Relaxed crystal structures

Cr2N (P-31m), no spin, relaxed in r2SCAN:
{"group": "P-31m", "cell": {"a": 4.744, "c": 4.373}, "sites": [["Cr", "6k", 0.3256, 0, 0.2534], ["N", "1a", 0, 0, 0], ["N", "2d", "1/3", "2/3", 0.5]]}

TiMo2N2 (R-3m), relaxed in r2SCAN:
{"group": "R-3m", "cell": {"a": 2.964, "c": 21.927}, "sites": [["Ti", "3a", 0, 0, 0], ["Mo", "6c", 0, 0, 0.2218], ["N", "6c", 0, 0, 0.3881]]}

TiMo2N2 (P-3m1), no spin, relaxed in r2SCAN:
{"group": "P-3m1", "cell": {"a": 2.968, "c": 7.2}, "sites": [["Ti", "1a", 0, 0, 0], ["N", "2d", "1/3", "2/3", 0.1669], ["Mo", "2d", "1/3", "2/3", 0.6561]]}

Ti2Mo2N3 (R-3m), relaxed in r2SCAN:
{"group": "R-3m", "cell": {"a": 2.942, "c": 29.561}, "sites": [["Ti", "6c", 0, 0, 0.3742], ["Mo", "6c", 0, 0, 0.1278], ["N", "3a", 0, 0, 0], ["N", "6c", 0, 0, 0.2489]]}

Ti2W2N3 (R-3m), relaxed in r2SCAN:
{"group": "R-3m", "cell": {"a": 2.934, "c": 29.791}, "sites": [["Ti", "6c", 0, 0, 0.3734], ["W", "6c", 0, 0, 0.1282], ["N", "3a", 0, 0, 0], ["N", "6c", 0, 0, 0.2487]]}

NbMo2N2 (P63/mmc), no spin, relaxed in r2SCAN:
{"group": "P6_3/mmc", "cell": {"a": 2.919, "c": 15.511}, "sites": [["Nb", "2b", 0, 0, 0.25], ["N", "4f", "1/3", "2/3", 0.1592], ["Mo", "4f", "1/3", "2/3", 0.5731]]}

NbMo2N2 (P63/mmc), no spin, relaxed in r2SCAN:
{"group": "P6_3/mmc", "cell": {"a": 2.892, "c": 15.969}, "sites": [["Nb", "2c", "1/3", "2/3", 0.25], ["N", "4f", "1/3", "2/3", 0.6584], ["Mo", "4f", "1/3", "2/3", 0.072]]}

TaMo2N2 (P63/mmc), relaxed in r2SCAN:
{"group": "P6_3/mmc", "cell": {"a": 2.889, "c": 15.967}, "sites": [["Ta", "2c", "1/3", "2/3", 0.25], ["N", "4f", "1/3", "2/3", 0.6595], ["Mo", "4f", "1/3", "2/3", 0.0718]]}

Nb2Mo2N3 (R-3m), no spin, relaxed in r2SCAN:
{"group": "R-3m", "cell": {"a": 2.92, "c": 32.189}, "sites": [["Nb", "6c", 0, 0, 0.2897], ["Mo", "6c", 0, 0, 0.2021], ["N", "3a", 0, 0, 0], ["N", "6c", 0, 0, 0.0888]]}

Nb3Mo4N5 (P-6m2), relaxed in r2SCAN:
{"group": "P-6m2", "cell": {"a": 2.904, "c": 18.823}, "sites": [["Nb", "1a", 0, 0, 0], ["N", "2h", "1/3", "2/3", 0.0775], ["Mo", "2g", 0, 0, 0.1507], ["Mo", "2h", "1/3", "2/3", 0.2724], ["N", "2g", 0, 0, 0.3454], ["Nb", "2h", "1/3", "2/3", 0.423], ["N", "1b", 0, 0, 0.5]]}
